Relaxed structures from a DFT study of S substituting for Al at the coincidence interface of NiAl(110) with two sheets of graphene

They can include metastable forms and reference structures, such as a clean host or a free molecule. Learned potentials proposed many of the starting structures, and made any amorphous part.

A periodic cell (Al53C80Ni54S), relaxed in r2SCAN+rVV10 with the first 58 atoms held:
188
Lattice="8.5725 0 0 0 12.1234 0 -4.1205 0 20.717" pbc="T T T"
C -2.242 1.199 15.523
C -0.816 1.199 15.523
C 2.044 1.199 15.521
C 3.47 1.199 15.521
C -2.959 2.412 15.52
C -0.099 2.412 15.523
C 1.327 2.412 15.523
C 4.187 2.412 15.52
C -2.242 3.624 15.518
C -0.817 3.624 15.521
C 2.045 3.624 15.52
C 3.47 3.624 15.517
C -2.959 4.836 15.518
C -0.098 4.836 15.52
C 1.327 4.836 15.518
C 4.188 4.836 15.517
C -2.242 6.049 15.521
C -0.816 6.049 15.519
C 2.044 6.049 15.517
C 3.47 6.049 15.518
C -2.959 7.262 15.518
C -0.098 7.261 15.52
C 1.327 7.261 15.518
C 4.188 7.262 15.517
C -2.242 8.473 15.518
C -0.817 8.473 15.521
C 2.045 8.473 15.52
C 3.47 8.473 15.517
C -2.959 9.685 15.52
C -0.099 9.686 15.523
C 1.327 9.686 15.523
C 4.187 9.686 15.52
C -2.242 10.898 15.523
C -0.816 10.898 15.523
C 2.044 10.899 15.521
C 3.47 10.899 15.521
C -2.96 12.11 15.522
C -0.098 12.11 15.523
C 1.327 12.11 15.521
C 4.188 12.11 15.52
Al -2.02 2.006 19.077
Al 0.838 2.009 19.075
Al 3.696 2.007 19.075
Al -2.019 6.049 19.073
Al 0.839 6.049 19.079
Al 3.695 6.049 19.073
Al -2.02 10.091 19.077
Al 0.838 10.088 19.075
Al 3.696 10.09 19.075
Ni -3.449 4.03 19.255
Ni -0.593 4.028 19.253
Ni 2.267 4.027 19.254
Ni -3.449 8.068 19.255
Ni -0.593 8.07 19.253
Ni 2.267 8.07 19.254
Ni -3.45 12.11 19.255
Ni -0.588 12.11 19.254
Ni 2.263 12.11 19.255
Al 2.1 4.027 0.449
Al 4.958 4.027 0.449
Al 7.816 4.027 0.449
Al 2.1 8.07 0.45
Al 4.957 8.069 0.449
Al 7.816 8.07 0.45
Ni 0.671 2.006 0.476
Ni 3.529 2.007 0.478
Ni 6.388 2.008 0.478
Ni 0.672 6.048 0.47
Ni 3.526 6.048 0.473
Ni 6.39 6.048 0.473
Ni 0.672 10.091 0.476
Ni 3.529 10.089 0.478
Ni 6.387 10.089 0.478
Al 2.101 12.11 0.456
Al 4.958 12.11 0.459
Al 7.814 12.11 0.456
Al 2.098 2.005 2.489
Al 4.958 2.007 2.486
Al 7.817 2.004 2.49
Ni 0.671 4.023 2.465
Ni 3.524 4.032 2.463
Ni 6.391 4.031 2.463
Al 2.094 6.048 2.48
Al 4.958 6.048 2.475
Al 7.822 6.048 2.48
Ni 0.672 8.073 2.465
Ni 3.524 8.065 2.463
Ni 6.391 8.065 2.463
Al 2.098 10.092 2.489
Al 4.958 10.089 2.486
Al 7.817 10.092 2.49
Ni 0.671 12.11 2.48
Ni 3.527 12.11 2.483
Ni 6.388 12.11 2.483
Ni 0.672 1.989 4.523
Ni 3.525 2.016 4.508
Ni 6.39 2.015 4.51
Al -0.748 4.023 4.498
Al 2.091 4.023 4.498
Al 4.958 4.042 4.483
Ni 0.671 6.048 4.516
Ni 3.521 6.048 4.493
Ni 6.395 6.048 4.492
Al -0.749 8.074 4.498
Al 2.091 8.073 4.498
Al 4.958 8.054 4.483
Ni 0.671 10.108 4.523
Ni 3.525 10.081 4.509
Ni 6.391 10.081 4.51
Al -0.78 12.11 4.53
Al 2.124 12.11 4.53
Al 4.957 12.11 4.513
Al -0.768 1.997 6.547
Al 2.112 1.998 6.545
Al 4.956 2.078 6.472
Ni 0.671 4.012 6.524
Ni 3.52 4.04 6.498
Ni 6.396 4.037 6.499
Al -0.747 6.048 6.527
Al 2.089 6.048 6.529
Al 4.958 6.048 6.518
Ni 0.671 8.084 6.525
Ni 3.519 8.057 6.498
Ni 6.396 8.059 6.5
Al 4.956 10.018 6.472
Al -0.768 10.099 6.547
Al 2.112 10.098 6.545
Ni 0.674 12.11 6.494
Ni 3.616 12.11 6.624
Ni 6.296 12.11 6.62
Ni 0.675 2.014 8.449
Ni 3.515 6.048 8.431
Ni 6.404 6.048 8.43
Ni 0.675 10.082 8.449
Ni 3.59 1.944 8.455
Ni 6.317 1.943 8.454
Ni 0.667 6.048 8.459
Ni 3.591 10.153 8.456
Ni 6.319 10.152 8.454
Al -0.777 4.002 8.621
Al 2.119 4.006 8.617
Al 4.957 4.051 8.606
Al 4.958 8.045 8.605
Al -0.777 8.094 8.621
Al 2.12 8.089 8.617
Al -0.683 12.109 8.61
Al 2.024 12.111 8.618
S 4.967 12.11 8.566
C 2.754 0.028 12.144
C 5.615 0.028 12.148
C 3.473 1.241 12.148
C 4.897 1.241 12.149
C 3.473 10.939 12.148
C 4.897 10.939 12.149
C -1.532 0.028 12.154
C 1.329 0.028 12.155
C -0.813 1.241 12.162
C 0.611 1.241 12.162
C -1.532 2.453 12.165
C 1.33 2.453 12.167
C 2.754 2.453 12.162
C 5.616 2.452 12.16
C -0.814 3.665 12.173
C 0.611 3.665 12.174
C 3.472 3.665 12.171
C 4.897 3.665 12.167
C -1.532 4.878 12.179
C 1.329 4.878 12.178
C 2.754 4.878 12.177
C 5.616 4.878 12.178
C -0.813 6.09 12.183
C 0.61 6.09 12.178
C 3.473 6.09 12.178
C 4.896 6.09 12.182
C -1.532 7.302 12.179
C 1.329 7.302 12.177
C 2.754 7.302 12.176
C 5.616 7.302 12.178
C -0.814 8.514 12.173
C 0.611 8.515 12.174
C 3.472 8.514 12.171
C 4.897 8.514 12.167
C -1.532 9.727 12.165
C 1.33 9.727 12.167
C 2.754 9.727 12.162
C 5.616 9.727 12.159
C -0.813 10.939 12.162
C 0.611 10.939 12.162

A periodic cell (Al53C80Ni54S), relaxed in r2SCAN+rVV10 with the first 58 atoms held:
188
Lattice="8.5725 0 0 0 12.1234 0 -4.1205 0 20.717" pbc="T T T"
C -2.242 1.199 15.523
C -0.816 1.199 15.523
C 2.044 1.199 15.521
C 3.47 1.199 15.521
C -2.959 2.412 15.52
C -0.099 2.412 15.523
C 1.327 2.412 15.523
C 4.187 2.412 15.52
C -2.242 3.624 15.518
C -0.817 3.624 15.521
C 2.045 3.624 15.52
C 3.47 3.624 15.517
C -2.959 4.836 15.518
C -0.098 4.836 15.52
C 1.327 4.836 15.518
C 4.188 4.836 15.517
C -2.242 6.049 15.521
C -0.816 6.049 15.519
C 2.044 6.049 15.517
C 3.47 6.049 15.518
C -2.959 7.262 15.518
C -0.098 7.261 15.52
C 1.327 7.261 15.518
C 4.188 7.262 15.517
C -2.242 8.473 15.518
C -0.817 8.473 15.521
C 2.045 8.473 15.52
C 3.47 8.473 15.517
C -2.959 9.685 15.52
C -0.099 9.686 15.523
C 1.327 9.686 15.523
C 4.187 9.686 15.52
C -2.242 10.898 15.523
C -0.816 10.898 15.523
C 2.044 10.899 15.521
C 3.47 10.899 15.521
C -2.96 12.11 15.522
C -0.098 12.11 15.523
C 1.327 12.11 15.521
C 4.188 12.11 15.52
Al -2.02 2.006 19.077
Al 0.838 2.009 19.075
Al 3.696 2.007 19.075
Al -2.019 6.049 19.073
Al 0.839 6.049 19.079
Al 3.695 6.049 19.073
Al -2.02 10.091 19.077
Al 0.838 10.088 19.075
Al 3.696 10.09 19.075
Ni -3.449 4.03 19.255
Ni -0.593 4.028 19.253
Ni 2.267 4.027 19.254
Ni -3.449 8.068 19.255
Ni -0.593 8.07 19.253
Ni 2.267 8.07 19.254
Ni -3.45 12.11 19.255
Ni -0.588 12.11 19.254
Ni 2.263 12.11 19.255
Al 2.102 8.069 0.449
Al 4.957 8.068 0.449
Al 7.816 8.069 0.45
Al 2.102 12.111 0.449
Al 7.815 12.111 0.45
Ni 0.672 2.007 0.478
Ni 3.53 2.009 0.476
Ni 6.386 2.008 0.478
Al 2.1 4.028 0.456
Al 4.958 4.029 0.455
Al 7.816 4.028 0.458
Ni 0.673 6.049 0.477
Ni 3.528 6.047 0.476
Ni 6.387 6.049 0.478
Ni 0.674 10.09 0.473
Ni 3.53 10.09 0.47
Ni 6.385 10.09 0.473
Al 4.957 12.111 0.451
Al 2.103 2.01 2.489
Al 4.956 2.011 2.49
Al 7.816 2.008 2.486
Ni 0.674 4.028 2.483
Ni 3.53 4.028 2.48
Ni 6.385 4.029 2.483
Al 2.103 6.046 2.489
Al 4.956 6.046 2.489
Al 7.816 6.049 2.486
Ni 0.677 8.073 2.463
Ni 3.529 8.065 2.465
Ni 6.382 8.073 2.463
Al 2.107 10.09 2.48
Al 4.952 10.09 2.481
Al 7.816 10.09 2.475
Ni 0.677 12.107 2.463
Ni 3.53 12.115 2.466
Ni 6.382 12.107 2.464
Ni 0.676 1.999 4.509
Ni 3.53 2.026 4.523
Ni 6.383 2 4.51
Al -0.757 4.028 4.512
Al 2.077 4.029 4.53
Al 4.982 4.028 4.53
Ni 3.529 6.03 4.523
Ni 0.676 6.057 4.509
Ni 6.383 6.058 4.508
Al -0.757 8.084 4.483
Al 2.11 8.065 4.499
Al 4.949 8.065 4.498
Ni 0.68 10.09 4.493
Ni 3.53 10.09 4.516
Ni 6.379 10.09 4.493
Al -0.756 12.096 4.484
Al 2.11 12.116 4.498
Al 4.949 12.115 4.499
Ni 3.529 0.003 6.525
Al -0.756 1.937 6.472
Al 2.089 2.018 6.545
Al 4.97 2.018 6.547
Ni 3.53 4.028 6.493
Al 2.089 6.039 6.547
Al 4.97 6.039 6.545
Al -0.757 6.12 6.471
Ni 0.681 8.08 6.499
Ni 3.53 8.054 6.525
Ni 6.378 8.081 6.499
Al -0.756 10.09 6.519
Al 2.111 10.09 6.528
Al 4.947 10.09 6.529
Ni 0.682 12.1 6.5
Ni 6.378 12.1 6.499
Ni 0.583 4.029 6.621
Ni 6.476 4.028 6.621
Ni 3.527 2 8.449
Ni 3.533 6.057 8.449
Ni 0.691 10.091 8.432
Ni 6.37 10.089 8.431
Ni 0.61 2.071 8.455
Ni 6.456 2.076 8.456
Ni 0.602 5.984 8.457
Ni 6.452 5.985 8.452
Ni 3.528 10.091 8.459
Al 2.082 0.01 8.623
Al 4.979 0.012 8.619
S -0.755 4.027 8.567
Al 2.177 4.03 8.61
Al 4.883 4.028 8.614
Al 2.081 8.044 8.618
Al 4.978 8.047 8.621
Al -0.757 8.095 8.605
Al -0.758 12.086 8.603
C -0.787 3.635 12.149
C 0.638 3.635 12.15
C -1.505 4.848 12.15
C 1.356 4.848 12.149
C -0.786 1.211 12.165
C 0.638 1.211 12.165
C 3.5 1.211 12.172
C 4.924 1.211 12.172
C -1.506 2.423 12.156
C 1.357 2.423 12.16
C 2.781 2.423 12.166
C 5.643 2.423 12.163
C 3.499 3.635 12.164
C 4.924 3.635 12.159
C 2.781 4.848 12.158
C 5.643 4.848 12.157
C -0.787 6.06 12.153
C 0.637 6.06 12.15
C 3.5 6.06 12.163
C 4.924 6.06 12.165
C -1.506 7.272 12.164
C 1.356 7.273 12.163
C 2.781 7.272 12.167
C 5.643 7.272 12.169
C -0.787 8.485 12.171
C 0.638 8.485 12.172
C 3.499 8.485 12.176
C 4.924 8.485 12.174
C -1.506 9.698 12.179
C 1.357 9.697 12.178
C 2.781 9.697 12.179
C 5.643 9.698 12.18
C -0.787 10.909 12.18
C 0.638 10.909 12.177
C 3.5 10.909 12.179
C 4.924 10.909 12.181
C -1.505 12.122 12.174
C 1.356 12.122 12.173
C 2.781 12.122 12.174
C 5.643 12.122 12.177

A periodic cell (Al53C80Ni54S), relaxed in r2SCAN+rVV10 with the first 58 atoms held:
188
Lattice="8.5725 0 0 0 12.1234 0 -4.1205 0 20.717" pbc="T T T"
C -2.242 1.199 15.523
C -0.816 1.199 15.523
C 2.044 1.199 15.521
C 3.47 1.199 15.521
C -2.959 2.412 15.52
C -0.099 2.412 15.523
C 1.327 2.412 15.523
C 4.187 2.412 15.52
C -2.242 3.624 15.518
C -0.817 3.624 15.521
C 2.045 3.624 15.52
C 3.47 3.624 15.517
C -2.959 4.836 15.518
C -0.098 4.836 15.52
C 1.327 4.836 15.518
C 4.188 4.836 15.517
C -2.242 6.049 15.521
C -0.816 6.049 15.519
C 2.044 6.049 15.517
C 3.47 6.049 15.518
C -2.959 7.262 15.518
C -0.098 7.261 15.52
C 1.327 7.261 15.518
C 4.188 7.262 15.517
C -2.242 8.473 15.518
C -0.817 8.473 15.521
C 2.045 8.473 15.52
C 3.47 8.473 15.517
C -2.959 9.685 15.52
C -0.099 9.686 15.523
C 1.327 9.686 15.523
C 4.187 9.686 15.52
C -2.242 10.898 15.523
C -0.816 10.898 15.523
C 2.044 10.899 15.521
C 3.47 10.899 15.521
C -2.96 12.11 15.522
C -0.098 12.11 15.523
C 1.327 12.11 15.521
C 4.188 12.11 15.52
Al -2.02 2.006 19.077
Al 0.838 2.009 19.075
Al 3.696 2.007 19.075
Al -2.019 6.049 19.073
Al 0.839 6.049 19.079
Al 3.695 6.049 19.073
Al -2.02 10.091 19.077
Al 0.838 10.088 19.075
Al 3.696 10.09 19.075
Ni -3.449 4.03 19.255
Ni -0.593 4.028 19.253
Ni 2.267 4.027 19.254
Ni -3.449 8.068 19.255
Ni -0.593 8.07 19.253
Ni 2.267 8.07 19.254
Ni -3.45 12.11 19.255
Ni -0.588 12.11 19.254
Ni 2.263 12.11 19.255
Al 4.957 4.029 0.447
Al 7.816 4.028 0.449
Al 4.957 8.068 0.447
Al 7.816 8.069 0.449
Ni 0.669 2.005 0.474
Ni 3.533 2.006 0.474
Ni 6.386 2.01 0.477
Al 2.101 4.026 0.45
Ni 0.674 6.048 0.473
Ni 3.527 6.048 0.47
Ni 6.387 6.048 0.469
Al 2.101 8.071 0.45
Ni 0.669 10.092 0.474
Ni 3.533 10.091 0.474
Ni 6.386 10.087 0.477
Al 2.102 12.11 0.454
Al 4.962 12.11 0.456
Al 7.811 12.11 0.455
Al 2.105 2.004 2.477
Al 4.963 2.006 2.489
Al 7.808 2.007 2.486
Ni 0.67 4.025 2.466
Ni 3.534 4.025 2.463
Ni 6.383 4.033 2.457
Al 2.102 6.048 2.479
Al 4.953 6.048 2.477
Al 7.817 6.048 2.476
Ni 0.67 8.071 2.465
Ni 3.534 8.072 2.464
Ni 6.382 8.064 2.457
Al 2.105 10.092 2.477
Al 4.963 10.091 2.489
Al 7.808 10.09 2.486
Ni 0.664 12.11 2.472
Ni 3.54 12.11 2.476
Ni 6.385 12.11 2.49
Ni 0.673 2.012 4.486
Ni 3.54 1.996 4.509
Ni 6.382 2.013 4.527
Al -0.764 4.033 4.491
Al 2.105 4.026 4.487
Al 4.955 4.027 4.498
Ni 0.67 6.048 4.502
Ni 3.529 6.048 4.509
Ni 6.381 6.048 4.486
Al -0.764 8.064 4.49
Al 2.105 8.07 4.487
Al 4.956 8.07 4.498
Ni 0.674 10.084 4.485
Ni 3.54 10.1 4.51
Ni 6.382 10.084 4.527
Al -0.764 12.11 4.526
Al 2.098 12.11 4.489
Al 4.989 12.11 4.546
Al -0.724 2.025 6.501
Al 2.084 2.016 6.5
Al 4.946 1.992 6.546
Ni 0.673 4.05 6.488
Ni 3.518 4.024 6.508
Ni 6.376 4.001 6.517
Al -0.779 6.048 6.514
Al 2.104 6.048 6.524
Al 4.959 6.048 6.514
Ni 0.673 8.046 6.488
Ni 3.518 8.072 6.509
Ni 6.376 8.095 6.516
Al -0.723 10.071 6.501
Al 2.083 10.081 6.5
Al 4.946 10.104 6.547
Ni 0.699 12.11 6.496
Ni 3.509 12.11 6.497
Ni 6.496 12.11 6.663
Ni 0.69 2.039 8.428
Ni 3.446 2.022 8.429
Ni 6.435 2.009 8.435
Ni 0.663 6.048 8.424
Ni 3.544 6.048 8.442
Ni 6.359 6.048 8.433
Ni 0.692 10.057 8.427
Ni 3.445 10.073 8.429
Ni 6.436 10.087 8.436
Al 2.083 4.046 8.621
Al 4.947 4.011 8.61
Al -0.762 4.059 8.602
Al -0.761 8.038 8.602
Al 2.082 8.05 8.622
Al 4.948 8.086 8.609
Al 2.051 12.11 8.611
Al 4.751 12.11 8.64
S -1.562 12.11 9.071
C -1.562 0.005 12.22
C 1.3 0.005 12.19
C 2.724 0.005 12.193
C 5.586 0.005 12.214
C -0.843 1.218 12.207
C 0.581 1.218 12.192
C 3.443 1.218 12.193
C 4.867 1.218 12.2
C -1.562 2.429 12.19
C 1.3 2.43 12.185
C 2.724 2.43 12.185
C 5.587 2.429 12.188
C -0.843 3.642 12.177
C 0.582 3.642 12.179
C 3.443 3.642 12.178
C 4.868 3.642 12.176
C -1.562 4.855 12.173
C 1.3 4.855 12.172
C 2.725 4.855 12.171
C 5.586 4.855 12.173
C -0.843 6.067 12.174
C 0.581 6.067 12.171
C 3.444 6.067 12.169
C 4.867 6.067 12.173
C -1.562 7.279 12.173
C 1.3 7.279 12.173
C 2.725 7.279 12.171
C 5.586 7.279 12.173
C -0.843 8.492 12.178
C 0.582 8.492 12.179
C 3.443 8.492 12.178
C 4.868 8.492 12.176
C -1.562 9.705 12.19
C 1.3 9.704 12.185
C 2.724 9.704 12.185
C 5.587 9.705 12.189
C -0.843 10.916 12.208
C 0.581 10.916 12.192
C 3.443 10.916 12.193
C 4.867 10.916 12.2

A periodic cell (Al53C80Ni54S), relaxed in r2SCAN+rVV10 with the first 58 atoms held:
188
Lattice="8.5725 0 0 0 12.1234 0 -4.1205 0 20.717" pbc="T T T"
C -2.242 1.199 15.523
C -0.816 1.199 15.523
C 2.044 1.199 15.521
C 3.47 1.199 15.521
C -2.959 2.412 15.52
C -0.099 2.412 15.523
C 1.327 2.412 15.523
C 4.187 2.412 15.52
C -2.242 3.624 15.518
C -0.817 3.624 15.521
C 2.045 3.624 15.52
C 3.47 3.624 15.517
C -2.959 4.836 15.518
C -0.098 4.836 15.52
C 1.327 4.836 15.518
C 4.188 4.836 15.517
C -2.242 6.049 15.521
C -0.816 6.049 15.519
C 2.044 6.049 15.517
C 3.47 6.049 15.518
C -2.959 7.262 15.518
C -0.098 7.261 15.52
C 1.327 7.261 15.518
C 4.188 7.262 15.517
C -2.242 8.473 15.518
C -0.817 8.473 15.521
C 2.045 8.473 15.52
C 3.47 8.473 15.517
C -2.959 9.685 15.52
C -0.099 9.686 15.523
C 1.327 9.686 15.523
C 4.187 9.686 15.52
C -2.242 10.898 15.523
C -0.816 10.898 15.523
C 2.044 10.899 15.521
C 3.47 10.899 15.521
C -2.96 12.11 15.522
C -0.098 12.11 15.523
C 1.327 12.11 15.521
C 4.188 12.11 15.52
Al -2.02 2.006 19.077
Al 0.838 2.009 19.075
Al 3.696 2.007 19.075
Al -2.019 6.049 19.073
Al 0.839 6.049 19.079
Al 3.695 6.049 19.073
Al -2.02 10.091 19.077
Al 0.838 10.088 19.075
Al 3.696 10.09 19.075
Ni -3.449 4.03 19.255
Ni -0.593 4.028 19.253
Ni 2.267 4.027 19.254
Ni -3.449 8.068 19.255
Ni -0.593 8.07 19.253
Ni 2.267 8.07 19.254
Ni -3.45 12.11 19.255
Ni -0.588 12.11 19.254
Ni 2.263 12.11 19.255
Al 2.1 8.069 0.449
Al 4.959 8.069 0.447
Al 2.1 12.11 0.448
Al 4.959 12.11 0.449
Ni 0.674 2.01 0.474
Ni 3.531 2.005 0.477
Ni 6.384 2.009 0.474
Al 2.105 4.028 0.455
Al 4.954 4.028 0.454
Al 7.814 4.028 0.455
Ni 0.674 6.046 0.473
Ni 6.384 6.047 0.474
Ni 3.53 6.051 0.476
Al 7.816 8.067 0.45
Ni 0.67 10.09 0.473
Ni 3.531 10.089 0.469
Ni 6.389 10.089 0.47
Al 7.815 12.112 0.45
Al 2.108 2.007 2.486
Al 4.954 2.009 2.489
Al 7.811 2.01 2.477
Ni 0.681 4.028 2.472
Ni 3.532 4.028 2.491
Ni 6.376 4.028 2.476
Al 2.108 6.048 2.485
Al 4.954 6.046 2.489
Al 7.812 6.045 2.477
Ni 0.674 8.066 2.465
Ni 3.534 8.074 2.457
Ni 6.383 8.065 2.463
Al 2.1 10.089 2.476
Al 4.963 10.089 2.477
Al 7.815 10.089 2.479
Ni 0.675 12.112 2.465
Ni 3.534 12.104 2.458
Ni 6.383 12.113 2.464
Ni 0.671 2.002 4.486
Ni 3.536 2.001 4.526
Ni 6.377 2.018 4.508
Al -0.754 4.027 4.489
Al 2.109 4.027 4.527
Al 4.928 4.027 4.547
Ni 6.377 6.036 4.509
Ni 0.671 6.053 4.484
Ni 3.535 6.053 4.527
Al -0.76 8.067 4.486
Al 2.108 8.073 4.49
Al 4.962 8.067 4.498
Ni 0.674 10.088 4.502
Ni 3.536 10.089 4.487
Ni 6.388 10.089 4.509
Al -0.76 12.111 4.486
Al 2.108 12.104 4.491
Al 4.961 12.11 4.498
Ni 3.541 0.012 6.517
Al -0.739 1.997 6.499
Al 2.069 1.988 6.5
Al 4.972 2.021 6.545
Ni 0.647 4.026 6.497
Ni 6.408 4.027 6.499
Al 4.971 6.032 6.547
Al -0.738 6.055 6.498
Al 2.068 6.065 6.501
Ni 3.542 8.041 6.516
Ni 0.671 8.09 6.487
Ni 6.399 8.064 6.508
Al -0.759 10.088 6.522
Al 2.124 10.088 6.514
Al 4.958 10.088 6.514
Ni 0.672 12.086 6.488
Ni 6.399 12.112 6.507
Ni 3.421 4.026 6.665
Ni 0.655 1.971 8.428
Ni 3.483 2.002 8.433
Ni 6.471 1.992 8.427
Ni 3.482 6.049 8.435
Ni 0.652 6.08 8.427
Ni 6.474 6.064 8.426
Ni 0.68 10.088 8.423
Ni 3.558 10.089 8.434
Ni 6.375 10.086 8.44
Al 4.972 0.001 8.607
Al -0.702 4.026 8.612
Al 5.172 4.027 8.647
Al -0.737 8.086 8.626
Al 2.106 8.098 8.598
Al 4.969 8.051 8.608
Al -0.74 12.091 8.621
Al 2.107 12.076 8.603
S 2.917 4.025 9.075
C -0.872 1.171 12.18
C 0.553 1.171 12.177
C 3.414 1.171 12.184
C 4.839 1.171 12.184
C -1.591 2.382 12.188
C 1.272 2.383 12.187
C 2.696 2.383 12.2
C 5.558 2.382 12.193
C -0.872 3.595 12.19
C 0.553 3.595 12.19
C 3.414 3.595 12.22
C 4.839 3.595 12.206
C -1.59 4.808 12.195
C 1.272 4.808 12.2
C 2.696 4.808 12.217
C 5.558 4.808 12.2
C -0.872 6.019 12.19
C 0.552 6.019 12.188
C 3.414 6.019 12.201
C 4.838 6.02 12.196
C -1.59 7.231 12.181
C 1.271 7.232 12.182
C 2.696 7.232 12.184
C 5.557 7.231 12.183
C -0.872 8.444 12.172
C 0.553 8.445 12.174
C 3.414 8.444 12.176
C 4.839 8.444 12.174
C -1.591 9.657 12.17
C 1.272 9.657 12.17
C 2.696 9.657 12.17
C 5.558 9.657 12.172
C -0.872 10.869 12.171
C 0.553 10.869 12.169
C 3.415 10.868 12.169
C 4.839 10.868 12.171
C -1.59 12.082 12.174
C 1.271 12.081 12.171
C 2.696 12.081 12.171
C 5.557 12.081 12.175

A periodic cell (Al53C80Ni54S), relaxed in r2SCAN+rVV10 with the first 58 atoms held:
188
Lattice="8.5725 0 0 0 12.1234 0 -4.1205 0 20.717" pbc="T T T"
C -2.242 1.199 15.523
C -0.816 1.199 15.523
C 2.044 1.199 15.521
C 3.47 1.199 15.521
C -2.959 2.412 15.52
C -0.099 2.412 15.523
C 1.327 2.412 15.523
C 4.187 2.412 15.52
C -2.242 3.624 15.518
C -0.817 3.624 15.521
C 2.045 3.624 15.52
C 3.47 3.624 15.517
C -2.959 4.836 15.518
C -0.098 4.836 15.52
C 1.327 4.836 15.518
C 4.188 4.836 15.517
C -2.242 6.049 15.521
C -0.816 6.049 15.519
C 2.044 6.049 15.517
C 3.47 6.049 15.518
C -2.959 7.262 15.518
C -0.098 7.261 15.52
C 1.327 7.261 15.518
C 4.188 7.262 15.517
C -2.242 8.473 15.518
C -0.817 8.473 15.521
C 2.045 8.473 15.52
C 3.47 8.473 15.517
C -2.959 9.685 15.52
C -0.099 9.686 15.523
C 1.327 9.686 15.523
C 4.187 9.686 15.52
C -2.242 10.898 15.523
C -0.816 10.898 15.523
C 2.044 10.899 15.521
C 3.47 10.899 15.521
C -2.96 12.11 15.522
C -0.098 12.11 15.523
C 1.327 12.11 15.521
C 4.188 12.11 15.52
Al -2.02 2.006 19.077
Al 0.838 2.009 19.075
Al 3.696 2.007 19.075
Al -2.019 6.049 19.073
Al 0.839 6.049 19.079
Al 3.695 6.049 19.073
Al -2.02 10.091 19.077
Al 0.838 10.088 19.075
Al 3.696 10.09 19.075
Ni -3.449 4.03 19.255
Ni -0.593 4.028 19.253
Ni 2.267 4.027 19.254
Ni -3.449 8.068 19.255
Ni -0.593 8.07 19.253
Ni 2.267 8.07 19.254
Ni -3.45 12.11 19.255
Ni -0.588 12.11 19.254
Ni 2.263 12.11 19.255
Al 2.1 4.027 0.447
Al 4.955 4.03 0.449
Al 2.101 8.072 0.445
Al 4.956 8.068 0.447
Al 7.817 8.068 0.448
Al 2.101 12.112 0.445
Al 4.96 12.112 0.448
Al 7.813 12.112 0.447
Ni 0.671 2.007 0.468
Ni 3.53 2.007 0.467
Ni 6.387 2.013 0.47
Al 7.818 4.03 0.45
Ni 6.388 6.048 0.469
Ni 0.677 6.05 0.471
Ni 3.524 6.05 0.471
Ni 0.67 10.094 0.462
Ni 3.531 10.094 0.463
Ni 6.386 10.087 0.463
Al 2.1 2.005 2.473
Al 4.956 2.01 2.476
Al 7.818 2.01 2.476
Ni 0.685 4.026 2.467
Ni 3.516 4.026 2.467
Ni 6.387 4.034 2.46
Al 2.1 6.048 2.485
Al 4.94 6.046 2.477
Al 7.834 6.046 2.477
Ni 0.681 8.071 2.46
Ni 3.52 8.07 2.46
Ni 6.386 8.058 2.454
Al 2.1 10.091 2.463
Al 4.962 10.087 2.467
Al 7.812 10.087 2.467
Ni 0.67 12.11 2.46
Ni 3.53 12.11 2.461
Ni 6.387 12.114 2.456
Ni 6.387 6.045 4.449
Ni 0.685 1.991 4.505
Ni 3.515 1.99 4.504
Ni 6.387 2.012 4.492
Al -0.738 4.025 4.482
Al 2.1 4.019 4.528
Al 4.939 4.025 4.482
Ni 0.716 6.045 4.54
Ni 3.485 6.045 4.539
Al -0.746 8.068 4.474
Al 2.1 8.07 4.508
Al 4.947 8.068 4.474
Ni 0.675 10.089 4.479
Ni 3.526 10.089 4.48
Ni 6.386 10.088 4.49
Al -0.763 12.11 4.479
Al 2.1 12.109 4.48
Al 4.964 12.11 4.478
Ni 6.386 4.016 6.448
Al -0.787 6.054 6.429
Al 4.987 6.053 6.429
Al -0.757 2.005 6.493
Al 4.957 2.005 6.492
Ni 0.655 4.033 6.524
Ni 3.545 4.033 6.523
Ni 0.681 8.069 6.516
Ni 3.52 8.069 6.517
Ni 6.387 8.105 6.454
Al -0.75 10.107 6.487
Al 2.1 10.097 6.488
Al 4.951 10.107 6.487
Ni 0.679 12.111 6.477
Ni 3.523 12.111 6.477
Ni 6.386 12.122 6.501
Al 2.101 2.05 6.565
Al 2.1 6.013 6.708
Ni 0.593 2.001 8.412
Ni 3.609 2 8.412
Ni 6.385 2.004 8.418
Ni 6.387 6.1 8.364
Ni 0.675 10.133 8.403
Ni 3.525 10.133 8.403
Ni 6.387 10.171 8.398
Ni 0.283 6.104 8.466
Ni 3.918 6.108 8.467
Al -0.745 0.014 8.611
Al 2.101 0.024 8.594
Al 4.946 0.012 8.613
Al -0.808 4.007 8.591
Al 5.005 4.009 8.59
Al -0.819 8.191 8.601
Al 2.099 8.179 8.609
Al 5.021 8.192 8.602
S 2.1 6.056 9.51
C -1.543 0.003 12.157
C 1.318 0.003 12.152
C 2.743 0.003 12.15
C 5.604 0.003 12.157
C -0.825 1.216 12.162
C 0.6 1.216 12.156
C 3.462 1.216 12.156
C 4.886 1.216 12.162
C -1.544 2.428 12.184
C 1.319 2.429 12.184
C 2.743 2.429 12.184
C 5.605 2.428 12.185
C -0.825 3.641 12.222
C 0.601 3.641 12.236
C 3.461 3.641 12.239
C 4.886 3.64 12.223
C -0.825 8.489 12.238
C 4.886 8.489 12.239
C -1.543 9.701 12.197
C 1.319 9.701 12.212
C 2.743 9.701 12.212
C 5.605 9.701 12.199
C -0.824 10.913 12.171
C 0.6 10.913 12.171
C 3.462 10.913 12.171
C 4.886 10.913 12.171
C -1.544 4.853 12.256
C 1.318 4.851 12.312
C 2.744 4.851 12.315
C 5.605 4.853 12.258
C -0.824 6.064 12.288
C 0.599 6.064 12.329
C 3.463 6.064 12.336
C 4.885 6.064 12.292
C -1.544 7.277 12.264
C 1.318 7.277 12.325
C 2.744 7.277 12.328
C 5.605 7.276 12.266
C 0.601 8.488 12.258
C 3.461 8.488 12.261
